Relaxed structures from a DFT study of the 180° domain wall on (10-10) in wurtzite Al0.630Sc0.370N

They can include metastable forms and reference structures, such as a clean host or a free molecule. Learned potentials proposed many of the starting structures, and made any amorphous part.

The alloy with the wall at one place (Al68N108Sc40), relaxed in r2SCAN+rVV10:
216
Lattice="9.9494 0 0 0 9.8555 0 -0.0754 1.6196 25.6084" pbc="T T T"
N 2.709 2.415 0.804
N 7.768 8.853 0.831
Al 4.62 2.378 0.938
N 7.666 2.516 0.92
N 2.486 8.768 0.897
Sc 9.875 8.853 0.916
Al 9.599 2.44 0.966
N 7.755 5.544 0.973
Al 9.664 5.6 1.038
Al 4.608 5.68 1.025
Al 4.502 8.873 0.982
N 2.723 5.782 1.072
Sc 2.233 0.741 1.841
N 4.991 0.691 1.763
Sc 7.165 0.692 1.769
N 0.122 0.841 1.825
N 0.149 4.002 1.916
Sc 2.215 4.038 1.913
N 5.152 4.021 1.893
Al 7.103 4.042 1.868
N 5.081 7.296 1.924
Sc 7.205 7.253 1.94
Al 2.125 7.239 2.021
N 0.216 7.103 2.08
N 7.67 4.179 3.692
Sc 4.729 0.64 3.815
Sc 9.659 0.634 3.835
Al 4.66 4.089 3.791
Al 9.565 4.093 3.762
Al 4.601 7.203 3.798
N 7.53 0.549 3.86
N 2.575 0.575 3.871
N 2.785 4.138 3.865
Al 9.628 7.169 3.916
N 2.692 7.261 3.863
N 7.757 7.214 3.954
Sc 7.221 2.442 4.735
N 0.064 2.492 4.677
N 5.075 2.493 4.702
N 5.221 5.645 4.744
N 5.265 8.704 4.662
Sc 2.187 2.401 4.768
N 0.238 5.589 4.815
Al 2.148 5.639 4.766
Al 7.124 5.654 4.772
Al 2.113 8.843 4.786
Al 7.142 8.764 4.773
N 0.223 8.72 4.869
N 2.78 5.497 6.538
Al 4.671 5.59 6.617
N 7.675 5.6 6.616
N 7.616 8.702 6.618
Sc 4.767 8.853 6.631
N 2.674 9.012 6.571
Sc 4.605 2.443 6.716
Sc 9.786 2.446 6.746
N 7.7 2.545 6.717
Al 9.572 5.659 6.653
Al 9.543 8.755 6.668
N 2.381 2.33 6.848
N 5.286 0.742 7.542
N 0.047 0.497 7.639
Al 2.016 0.591 7.593
Sc 7.345 0.716 7.569
Al 2.114 4.084 7.591
Al 7.147 4.076 7.629
Al 7.11 7.134 7.585
N 0.135 7.228 7.621
Sc 2.218 7.248 7.554
N 5.276 4.136 7.659
N 0.24 4.239 7.716
N 5.177 7.095 7.658
N 2.84 4.087 9.291
N 7.698 7.087 9.392
N 2.599 10.371 9.384
Sc 4.72 0.658 9.473
Al 9.592 0.707 9.503
N 7.648 4.021 9.48
Al 4.702 4.093 9.455
Al 9.552 4.079 9.485
Al 4.673 7.231 9.487
Al 9.575 7.191 9.46
N 2.769 7.397 9.511
N 7.681 0.86 9.595
N 0.159 2.397 10.231
Sc 2.237 2.37 10.232
N 5.165 2.495 10.415
Al 7.095 2.451 10.424
Al 7.1 5.592 10.391
Sc 2.241 5.672 10.436
N 5.165 5.656 10.444
N 5.29 8.767 10.369
Al 2.061 8.881 10.404
Sc 7.341 8.878 10.443
N 0.151 5.643 10.465
N 0.056 8.881 10.456
N 2.729 2.431 12.213
Al 4.655 2.467 12.243
N 7.7 5.514 12.189
N 2.627 8.832 12.204
N 7.563 2.419 12.283
Sc 9.638 2.395 12.287
Al 4.665 5.672 12.297
Al 9.583 5.652 12.299
Sc 4.745 8.901 12.329
N 2.775 5.784 12.405
Al 9.596 8.951 12.392
N 7.657 9.093 12.494
N 5.184 4.048 13.09
Al 7.101 4.018 13.175
Al 2.071 7.322 13.195
N 5.132 0.936 13.298
Al 7.08 0.876 13.275
Sc 2.218 4.064 13.336
N 0.129 4.155 13.334
N 5.246 7.16 13.272
Sc 7.298 7.211 13.303
N 0.102 7.29 13.274
N 0.212 10.492 13.3
Sc 2.279 10.588 13.256
Al 4.596 7.324 15.009
N 2.696 7.364 14.954
Sc 4.83 3.924 15.133
N 7.537 4.046 15.119
Al 9.606 10.639 15.108
N 7.726 10.799 15.057
Al 9.54 4.089 15.155
Al 9.661 7.257 15.237
Al 4.649 10.667 15.16
N 2.794 3.885 15.3
N 7.785 7.13 15.293
N 2.773 10.773 15.261
N 5.044 8.957 15.829
N 0.186 2.426 15.916
N 5.055 5.792 15.982
Sc 7.225 8.98 15.99
Al 7.176 2.402 16.089
N 0.246 5.639 16.099
Al 7.032 5.643 16.082
Sc 2.38 5.671 16.115
N 0.093 9.001 16.125
Sc 2.275 9.008 16.089
N 5.291 2.209 16.235
Al 2.118 2.401 16.161
N 7.084 5.52 17.938
Sc 0.025 2.371 18.004
N 7.35 2.466 18.011
Al 0.351 5.675 18.009
N 7.014 8.926 17.987
Sc 4.933 9.005 17.96
Al 5.317 2.347 18.109
N 2.166 2.36 18.084
Sc 4.99 5.582 18.052
Al 0.334 8.942 18.079
N 2.328 5.623 18.241
N 2.329 8.963 18.213
N 9.769 7.294 18.794
Al 7.713 4.088 18.919
N 9.599 4.199 18.894
Sc 7.666 7.238 18.891
Al 2.759 3.902 19.043
N 4.622 7.309 19.014
Sc 7.622 10.52 19.043
N 4.653 3.803 19.061
Al 2.727 7.29 19.112
N 9.707 10.421 19.097
Al 2.739 10.677 19.061
N 4.687 10.736 19.103
N 7.171 4.119 20.756
N 2.275 3.929 20.885
Sc 0.194 3.984 20.887
Al 5.228 3.952 20.856
Sc 0.151 7.298 20.892
Sc 5.189 7.317 20.937
Al 0.29 10.575 20.935
N 2.204 10.637 20.895
Al 5.182 10.612 20.933
N 2.284 7.285 20.962
N 7.354 7.295 21.016
N 7.055 10.457 20.999
N 4.621 5.495 21.714
Al 2.804 2.357 21.847
Al 2.748 5.564 21.768
Al 7.728 5.608 21.831
Al 2.714 9.006 21.778
N 4.569 9.081 21.782
N 9.634 2.253 21.871
N 4.777 2.369 21.915
Sc 7.556 2.366 21.902
Al 7.762 8.966 21.874
N 9.661 9.043 21.881
N 9.618 5.623 21.996
N 2.227 5.471 23.603
N 7.189 5.455 23.624
N 2.195 9.077 23.59
Al 0.274 2.361 23.684
N 2.172 2.352 23.668
Al 0.311 5.553 23.75
Sc 5.114 5.556 23.717
Al 0.297 8.994 23.658
N 7.231 9.046 23.673
Al 5.228 2.331 23.843
Sc 5.137 9.017 23.76
N 7.116 2.342 23.946
N 9.712 10.587 24.47
Al 2.74 3.92 24.551
Al 7.727 3.98 24.642
N 9.672 3.969 24.639
Sc 7.712 7.239 24.561
Sc 2.493 7.305 24.644
Al 2.649 10.606 24.58
Al 7.802 10.577 24.585
N 4.646 3.859 24.686
N -0.008 7.289 24.681
N 4.538 10.693 24.739
N 4.711 7.283 24.767
